Relaxed structures from a DFT study of an interstitial O2 molecule in amorphous In-Ga-Zn oxide (In:Ga:Zn = 3:2:1)

They can include metastable forms and reference structures, such as a clean host or a free molecule. Learned potentials proposed many of the starting structures, and made any amorphous part.

A periodic cell (Ga24In36O104Zn12, charge -2), relaxed in HSE06:
176
Lattice="13.0278 0 0 0 13.0278 0 0 0 13.0278" pbc="T T T"
Ga 2.674 5.661 0.113
O 7.746 5.766 0.051
In 6.227 11.139 0.175
O 8.59 10.282 0.262
In 3.517 0.943 0.391
O 8.929 0.884 0.354
O 6.992 2.845 0.362
O 4.373 6.108 0.734
O 9.791 8.05 0.703
In 12.584 5.106 0.754
O 3.848 3.171 0.926
Ga 10.451 9.807 0.895
O 11.083 11.522 1.033
Ga 2.837 10.677 1.146
O 5.805 12.932 1.176
In 10.417 2.272 1.315
In 7.718 8.461 1.279
O 1.162 9.975 1.333
O 1.61 4.919 1.354
Zn 7.625 4.474 1.564
O 0.566 12.726 1.742
In 7.431 1.227 1.81
O 11.529 3.88 1.918
O 3.537 8.663 1.862
O 6.426 10.099 1.982
Ga 2.538 3.488 2.167
O 1.036 2.465 2.318
O 12.272 6.571 2.296
O 3.209 0.762 2.397
O 8.684 2.858 2.495
Ga 4.894 6.075 2.523
In 12.719 10.988 2.452
O 8.898 5.695 2.586
In 10.315 7.226 2.578
O 11.273 9.439 2.649
O 3.856 11.116 2.62
O 6.04 4.687 2.805
Ga 4.953 9.406 2.828
Ga 1.45 0.787 2.889
O 5.905 7.604 2.936
O 11.288 1.389 2.999
O 8.615 8.468 3.184
In 4.923 12.874 3.182
O 8.503 12.892 3.212
Zn 2.747 7.842 3.5
O 6.19 1.525 3.579
In 12.486 3.038 3.568
O 3.477 6.062 3.674
O 3.364 3.233 3.798
Ga 10.195 0.242 3.881
In 9.136 4.259 4.001
O 1.043 10.952 4.242
Zn 7.733 11.398 4.175
O 11.374 11.847 4.165
In 5.438 3.348 4.29
In 12.793 6.429 4.314
O 0.686 4.543 4.412
In 7.328 7.457 4.432
Zn 2.946 11.068 4.449
O 1.162 7.926 4.52
O 4.061 9.235 4.469
O 0.773 0.917 4.604
O 11.056 4.164 4.682
O 10.95 7.557 4.739
In 10.761 9.709 4.702
O 5.933 11.712 4.707
O 3.655 12.884 5.005
Zn 7.779 1.474 5.055
In 2.62 4.66 5.118
O 7.459 3.581 5.165
O 8.557 6.043 5.346
O 9.012 10.563 5.293
O 9.665 1.169 5.375
In 12.896 12.145 5.549
O 6.829 8.858 5.976
In 1.156 9.272 6.027
In 2.23 1.09 6.09
O 4.472 3.922 6.149
O 12.301 10.185 6.183
Ga 5.227 12.859 6.178
O 6.117 6.277 6.345
In 4.856 9.666 6.312
O 6.535 1.049 6.438
Ga 11.633 4.38 6.402
Ga 7.429 4.976 6.436
O 12.514 6.017 6.493
O 2.49 6.063 6.621
In 10.091 6.902 6.614
O 2.822 10.388 6.597
Zn 10.62 1.449 7.014
O 12.167 2.749 6.98
O 1.932 2.91 7.108
Zn 4.357 5.933 7.112
O 1.034 12.727 7.147
In 8.475 9.99 7.207
O 10.12 4.934 7.25
O 10.221 8.829 7.328
O 3.874 0.75 7.388
O 5.231 11.41 7.418
Ga 6.624 7.771 7.562
Ga 1.013 6.359 7.665
O 4.734 7.98 7.749
O 0.598 8.218 7.799
O 8.288 7.049 7.911
In 3.928 2.925 7.966
O 7.478 4.177 8.035
Zn 11.892 9.428 8.033
Zn 7.241 1.65 8.123
O 11.28 13.005 8.138
O 9.156 1.873 8.24
O 8.217 11.724 8.202
In 3.213 11.836 8.203
Ga 0.417 3.075 8.275
O 7.025 9.316 8.637
O 0.643 4.888 8.817
In 9.394 3.878 8.931
O 4.417 4.97 8.891
O 5.694 2.398 9.09
In 0.045 12.725 9.114
O 2.445 7.088 9.318
In 6.388 11.353 9.322
In 9.523 12.898 9.304
Ga 3.936 8.29 9.388
O 12.407 10.618 9.397
O 3.76 10.046 9.541
O 0.303 1.894 9.729
O 11.307 3.691 9.657
Ga 8.552 7.203 9.72
O 1.924 12.223 9.725
O 7.394 0.318 9.827
O 3.201 2.267 9.818
In 6.352 4.348 9.778
Zn 0.969 8.317 9.875
O 9.776 5.852 10.079
O 4.645 12.466 10.051
Ga 4.794 1.257 10.277
Ga 3.473 5.791 10.252
O 6.986 6.401 10.268
O 12.339 7.455 10.277
In 12.173 5.433 10.381
O 8.143 3.595 10.701
O 9.22 8.508 10.818
O 9.971 1.127 10.925
O 4.461 7.29 10.908
O 9.827 11.412 10.919
O 7.014 0.933 11.071
In 1.748 2.91 11.109
In 2.985 11.159 11.149
Ga 12.624 10.496 11.197
In 11.616 2.438 11.254
O 1.313 9.688 11.267
O 6.858 10.724 11.28
Ga 8.606 10.136 11.417
O 2.653 4.797 11.505
O 12.676 12.29 11.598
O 5.437 4.725 11.655
Zn 10.909 7.816 11.709
Ga 8.423 2.051 11.838
O 0.013 3.998 11.825
O 4.724 1.752 12.018
In 9.315 5.101 11.986
Ga 6.346 6.382 12.011
O 11.253 5.958 12.377
O 9.935 3.232 12.52
O 11.874 9.365 12.498
In 10.455 12.676 12.477
O 1.673 1.549 12.61
O 2.103 7.353 12.697
Ga 5.303 3.317 12.835
O 4.192 10.243 12.77
O 6.256 8.016 12.886
In 4.127 8.137 12.917
Ga 0.45 0.242 13
O 11.856 1.263 12.995
Zn 0.778 8.692 13.005
O 2.518 12.136 12.962
